Relaxed surfaces of SiSc15Ru8Pt8 (F-43m)

Miller indices refer to the conventional cell with roughly a = 12.8 Å. A slab's termination, or an adsorbate's site, needn't be the most stable one. Unless it was free, the lattice is the bulk crystal's, which may come from another functional.

A (110) slab (24 Pt, 24 Ru, 45 Sc and 3 Si atoms), relaxed in r2SCAN with the first 32 atoms held:
96
Lattice="9.0777 0 0 0 12.8379 0 0 0 26.3172" pbc="T T F"
Ru 4.539 4.864 11.989
Sc 2.292 6.419 12.036
Sc 6.786 6.419 12.036
Pt 4.539 7.989 12.009
Sc 2.247 0 12.081
Sc 6.831 0 12.081
Pt 0 1.57 12.108
Pt 4.539 1.609 12.065
Sc 2.269 3.209 12.058
Sc 6.809 3.209 12.058
Ru 0 4.818 12.064
Pt 0 8.028 12.053
Sc 2.27 9.628 12.059
Sc 6.808 9.628 12.059
Ru 4.539 11.237 12.054
Ru 0 11.283 12.129
Si 0 0 14.328
Sc 4.539 -0.001 14.328
Ru 2.199 1.555 14.328
Ru 6.878 1.555 14.328
Sc 0 3.178 14.328
Sc 4.539 3.209 14.328
Pt 2.275 4.81 14.328
Pt 6.803 4.81 14.328
Sc 0 6.419 14.328
Sc 4.539 6.42 14.328
Ru 2.265 8.02 14.328
Ru 6.813 8.02 14.328
Sc 4.539 9.628 14.328
Sc 0 9.66 14.328
Pt 2.22 11.268 14.328
Pt 6.858 11.268 14.328
Sc 2.27 3.224 7.445
Sc 6.808 3.224 7.445
Sc 2.288 9.613 7.445
Sc 6.79 9.613 7.445
Sc 2.274 12.834 7.421
Sc 6.804 12.834 7.421
Sc 2.276 6.419 7.471
Sc 6.802 6.419 7.471
Pt 0 1.61 7.631
Pt 4.539 1.618 7.625
Pt 0 8.029 7.637
Ru 0 4.821 7.674
Ru 0 11.219 7.664
Ru 4.539 11.212 7.657
Ru 4.539 4.921 7.822
Pt 4.539 7.952 7.767
Sc 0 0 9.754
Sc 4.539 0 9.753
Ru 2.274 1.604 9.777
Ru 6.804 1.604 9.777
Sc 0 3.223 9.77
Sc 4.539 3.222 9.765
Pt 2.303 4.844 9.794
Pt 6.775 4.844 9.794
Sc 0 6.421 9.762
Si 4.539 6.405 9.787
Ru 2.344 7.953 9.794
Ru 6.734 7.953 9.794
Sc 0 9.631 9.753
Sc 4.539 9.625 9.776
Pt 2.266 11.229 9.779
Pt 6.812 11.229 9.779
Ru 0 11.302 16.524
Sc 2.257 0.002 16.623
Sc 6.821 0.002 16.623
Pt 0 1.568 16.557
Pt 4.539 1.62 16.615
Sc 2.274 3.208 16.648
Sc 6.804 3.208 16.648
Ru 0 4.806 16.636
Ru 4.539 4.851 16.619
Sc 2.272 6.435 16.6
Sc 6.806 6.435 16.6
Pt 4.539 8.021 16.583
Sc 2.269 9.633 16.647
Sc 6.809 9.633 16.647
Ru 4.539 11.229 16.636
Pt 0 8.06 16.656
Ru 2.279 1.613 18.722
Ru 6.799 1.613 18.722
Pt 2.332 4.927 18.748
Pt 6.746 4.927 18.748
Si 4.539 6.428 18.66
Ru 2.356 7.863 18.713
Ru 6.722 7.863 18.713
Pt 2.266 11.203 18.761
Pt 6.811 11.203 18.761
Sc 0 3.209 18.925
Sc 4.539 3.316 18.986
Sc 0 6.437 18.963
Sc 4.539 9.455 19.011
Sc 0 9.617 19.001
Sc 0 12.834 18.952
Sc 4.539 12.822 18.956

A (111) slab (16 Pt, 16 Ru, 30 Sc and 2 Si atoms), relaxed in r2SCAN with the first 28 atoms held:
64
Lattice="9.0777 0 0 -4.5389 7.8616 0 0 0 29.7369" pbc="T T F"
Sc 0 2.594 12.121
Sc 4.539 2.621 12.103
Sc -2.292 6.564 12.121
Sc 2.292 6.564 12.121
Ru 0 5.241 13.023
Ru 2.199 1.27 13.058
Ru 6.878 1.27 13.058
Ru 4.539 5.322 13.058
Si 0 0 13.956
Sc 4.539 -0.001 13.956
Sc -2.269 3.931 13.956
Sc 2.269 3.931 13.956
Pt 0 2.564 14.862
Pt 4.539 2.621 14.875
Pt -2.319 6.58 14.862
Pt 2.319 6.58 14.862
Sc 2.247 1.297 15.79
Sc 6.831 1.297 15.79
Sc 0 5.241 15.809
Sc 4.539 5.267 15.79
Ru 0 0 16.649
Ru 4.539 0.006 16.737
Ru 2.274 3.928 16.737
Ru 6.804 3.928 16.737
Sc 0 2.621 17.661
Sc 4.539 2.621 17.662
Sc -2.269 6.551 17.661
Sc 2.269 6.551 17.661
Pt 2.278 1.334 7.826
Pt 4.522 5.222 7.826
Sc 2.165 3.991 8.33
Sc 9.018 0.035 8.366
Sc -2.18 3.903 8.364
Sc 0.069 7.798 8.364
Ru 4.576 2.599 9.338
Ru -0.029 2.638 9.402
Ru -2.229 6.528 9.353
Ru 2.239 6.567 9.402
Sc 6.801 1.315 10.164
Sc -0.01 5.247 10.171
Sc 2.273 1.308 10.311
Sc 4.542 5.239 10.311
Pt -2.263 3.924 11.181
Pt 2.265 3.933 11.192
Pt 0.009 7.859 11.181
Pt 9.073 0.003 11.262
Pt -0.006 5.244 18.546
Pt 2.265 1.294 18.604
Pt 6.807 1.311 18.611
Pt 4.551 5.253 18.604
Sc 2.276 3.927 19.445
Sc 9.075 0.002 19.471
Sc -2.245 3.943 19.663
Sc 0.001 7.834 19.663
Ru 4.557 2.61 20.374
Ru -0.037 2.692 20.43
Ru -2.108 6.458 20.444
Ru 2.189 6.548 20.43
Si -0.067 5.28 21.06
Sc 6.813 1.308 21.401
Sc 2.328 1.394 21.449
Sc 4.496 5.149 21.449
Pt 1.9 4.144 21.896
Pt -4.4 7.782 21.927

A (331) slab (32 Pt, 32 Ru, 60 Sc and 4 Si atoms), relaxed in r2SCAN with the first 44 atoms held:
128
Lattice="9.0777 0 0 4.5389 19.7845 0 0 0 26.6883" pbc="T T F"
Si 0 0 11.506
Sc 4.539 -0.001 11.506
Sc 2.27 9.892 11.506
Sc 6.808 9.892 11.506
Pt 4.539 8.308 11.93
Pt 9.078 8.336 11.879
Pt 6.759 18.257 11.866
Pt 11.397 18.257 11.866
Sc 4.539 16.692 12.235
Sc 9.078 16.661 12.243
Sc 2.292 6.774 12.265
Sc 6.786 6.774 12.265
Ru 9.078 5.209 12.605
Ru 6.804 15.095 12.611
Ru 11.352 15.095 12.611
Ru 4.539 5.271 12.667
Sc 2.269 3.645 12.979
Sc 6.809 3.645 12.979
Sc 4.539 13.537 12.979
Sc 9.078 13.538 12.979
Pt 9.078 2.037 13.307
Pt 4.539 2.085 13.34
Pt 6.814 11.971 13.348
Pt 11.341 11.971 13.348
Sc 2.247 0.515 13.693
Sc 6.831 0.515 13.693
Sc 4.539 10.382 13.722
Sc 9.078 10.413 13.715
Ru 4.539 18.775 14.004
Ru 2.339 8.803 14.095
Ru 6.738 8.803 14.095
Ru 9.078 18.748 14.087
Si 4.539 7.289 14.451
Sc 9.078 7.288 14.452
Sc 6.809 17.181 14.451
Sc 11.347 17.181 14.451
Pt 2.319 5.761 14.812
Pt 6.759 5.761 14.812
Pt 4.539 15.625 14.824
Pt 9.078 15.597 14.876
Sc 4.539 4.196 15.18
Sc 9.078 4.165 15.188
Sc 6.831 14.063 15.21
Sc 11.325 14.063 15.21
Pt 9.069 7.015 7.733
Pt 11.206 16.758 7.693
Sc 8.938 15.313 7.825
Sc 2.392 5.784 7.879
Sc 6.674 5.782 7.882
Sc 4.632 15.751 7.881
Ru 4.538 4.155 8.402
Ru 9.074 4.155 8.385
Ru 6.852 13.878 8.44
Ru 11.151 13.882 8.406
Sc 2.213 2.537 8.522
Sc 6.865 2.542 8.521
Sc 4.508 12.484 8.485
Si 9.066 12.503 8.797
Pt 6.838 10.988 9.039
Pt 11.288 10.995 9.037
Pt 4.538 0.987 9.052
Sc 9.066 9.405 9.083
Pt 9.081 0.915 9.201
Sc 4.532 9.263 9.174
Sc 6.819 19.113 9.153
Sc 11.344 19.142 9.152
Ru 2.282 7.797 9.685
Ru 6.782 7.791 9.689
Ru 9.033 17.619 9.656
Ru 4.559 17.72 9.76
Sc 4.535 6.249 10.045
Sc 6.828 16.136 10.015
Sc 9.075 6.219 10.107
Sc 11.328 16.079 10.089
Pt 6.8 4.65 10.418
Pt 2.273 4.65 10.413
Pt 4.54 14.576 10.354
Pt 9.058 14.522 10.459
Sc 4.537 3.087 10.738
Sc 9.077 3.076 10.767
Sc 6.793 12.993 10.79
Sc 11.341 12.993 10.774
Ru 2.195 1.458 11.145
Ru 6.882 1.463 11.146
Ru 4.533 11.413 11.108
Ru 9.067 11.45 11.118
Ru 2.275 2.628 15.58
Ru 6.806 2.618 15.579
Ru 4.54 12.533 15.613
Ru 9.083 12.55 15.596
Sc 4.541 1.066 15.954
Sc 9.082 1.057 15.959
Sc 6.812 10.981 15.978
Sc 11.358 10.982 15.969
Pt 4.54 9.378 16.255
Pt 9.093 9.437 16.28
Pt 6.806 19.275 16.294
Pt 11.357 19.277 16.289
Sc 2.283 7.828 16.617
Sc 6.81 7.872 16.575
Sc 9.081 17.732 16.603
Sc 4.543 17.703 16.687
Ru 4.529 6.357 16.841
Ru 9.124 6.303 17.012
Ru 6.827 16.092 17.01
Ru 11.333 16.111 17.008
Si 9.074 14.47 17.282
Sc 2.284 4.832 17.532
Sc 6.795 4.777 17.534
Pt 4.537 3.156 17.644
Pt 9.086 3.166 17.646
Pt 6.866 13.144 17.649
Pt 11.291 13.167 17.639
Sc 4.538 14.738 17.564
Sc 2.288 1.571 18.207
Sc 6.793 1.559 18.211
Sc 4.571 11.48 18.204
Sc 9.066 11.561 18.235
Ru 2.298 9.894 18.304
Ru 6.862 9.905 18.331
Ru 4.551 19.718 18.317
Ru 9.091 19.678 18.347
Pt 9.089 16.388 18.719
Sc 4.415 8.225 18.791
Sc 9.275 8.302 18.824
Sc 6.811 18.047 18.808
Sc 11.357 18.056 18.809
Pt 6.878 7.119 18.979

A (211) slab (32 Pt, 32 Ru, 60 Sc and 4 Si atoms), relaxed in r2SCAN with the first 64 atoms held:
128
Lattice="9.0777 0 0 0 22.2358 0 0 0 24.1573" pbc="T T F"
Sc 2.292 1.835 10.086
Sc 6.786 1.835 10.086
Ru 2.265 4.631 10.102
Ru 6.813 4.631 10.102
Sc 2.27 7.411 10.099
Sc 6.808 7.411 10.099
Pt 2.264 10.189 10.102
Pt 6.814 10.189 10.102
Sc 2.247 12.989 10.112
Sc 6.831 12.989 10.112
Ru 2.199 15.722 10.139
Ru 6.878 15.722 10.139
Sc 2.269 18.53 10.099
Sc 6.809 18.53 10.099
Pt 2.319 21.329 10.071
Pt 6.759 21.329 10.071
Ru 4.539 0.898 11.328
Ru 0 0.932 11.409
Sc 0 3.706 11.409
Sc 4.539 3.706 11.409
Pt 0 6.493 11.409
Sc 4.539 9.246 11.435
Sc 0 9.265 11.409
Ru 4.539 12.042 11.404
Ru 0 12.13 11.409
Si 0 14.824 11.409
Sc 4.539 14.823 11.41
Pt 0 17.543 11.409
Pt 4.539 17.601 11.403
Sc 0 20.383 11.409
Sc 4.539 20.401 11.383
Pt 4.539 6.506 11.466
Sc 2.269 0 12.719
Sc 6.809 0 12.719
Pt 2.275 2.777 12.723
Pt 6.803 2.777 12.723
Sc 2.292 5.577 12.733
Sc 6.786 5.577 12.733
Sc 2.27 11.118 12.72
Sc 6.808 11.118 12.72
Pt 2.22 13.918 12.691
Pt 6.858 13.918 12.691
Sc 2.247 16.658 12.707
Sc 6.831 16.658 12.707
Ru 2.274 19.454 12.722
Ru 6.804 19.454 12.722
Ru 2.339 8.31 12.76
Ru 6.738 8.31 12.76
Ru 0 15.722 13.949
Sc 4.539 1.853 14.03
Ru 0 4.631 14.024
Ru 4.539 4.718 14.03
Sc 0 7.411 14.03
Si 4.539 7.412 14.03
Pt 4.539 10.131 14.03
Pt 0 10.189 14.023
Sc 0 12.989 14.004
Sc 4.539 12.971 14.03
Ru 4.539 15.756 14.03
Sc 0 18.53 14.029
Sc 4.539 18.53 14.03
Pt 4.539 21.316 14.03
Sc 0 1.835 14.056
Pt 0 21.329 14.087
Sc 2.255 3.694 7.507
Sc 6.823 3.694 7.507
Sc 2.284 9.349 7.477
Sc 6.794 9.349 7.477
Sc 2.485 20.54 7.475
Sc 6.593 20.54 7.475
Sc 2.227 14.843 7.563
Sc 6.851 14.843 7.563
Pt 2.275 6.519 7.679
Pt 6.802 6.519 7.679
Pt 2.269 17.677 7.681
Pt 6.809 17.677 7.681
Ru 2.618 0.922 7.797
Ru 6.46 0.922 7.797
Ru 2.288 12.053 7.751
Ru 6.789 12.053 7.751
Sc 0 0.065 8.648
Pt 4.539 2.863 8.734
Sc 4.539 5.631 8.746
Sc 0 5.651 8.719
Sc 0 11.227 8.702
Sc 4.539 11.211 8.741
Sc 0 16.83 8.736
Sc 4.539 16.771 8.703
Ru 0 19.646 8.726
Pt 0 2.862 8.771
Ru 0 8.468 8.769
Ru 4.539 8.464 8.787
Pt 4.539 14.033 8.779
Ru 4.539 19.655 8.846
Si 4.539 0.003 8.896
Pt 0 14.079 8.95
Pt 2.278 6.361 15.331
Pt 6.8 6.361 15.331
Pt 2.239 17.489 15.347
Pt 6.839 17.489 15.347
Ru 2.22 0.791 15.4
Ru 6.858 0.791 15.4
Sc 2.255 3.585 15.418
Sc 6.823 3.585 15.418
Sc 2.281 9.153 15.39
Sc 6.797 9.153 15.39
Ru 2.275 11.899 15.353
Ru 6.802 11.899 15.353
Sc 2.27 14.726 15.402
Sc 6.807 14.726 15.402
Sc 2.245 20.323 15.48
Sc 6.832 20.323 15.48
Ru 4.539 8.169 16.236
Pt 4.539 2.73 16.432
Ru 0 8.352 16.385
Pt 0 13.863 16.428
Ru 4.539 19.488 16.378
Ru 0 19.739 16.433
Si 0 22.228 16.362
Pt 0 2.561 16.47
Pt 4.539 13.864 16.452
Sc 0 5.533 16.582
Sc 4.539 5.547 16.574
Sc 0 11.027 16.648
Sc 4.539 11.054 16.631
Sc 0 16.664 16.606
Sc 4.539 16.693 16.602
Sc 4.539 22.175 16.658
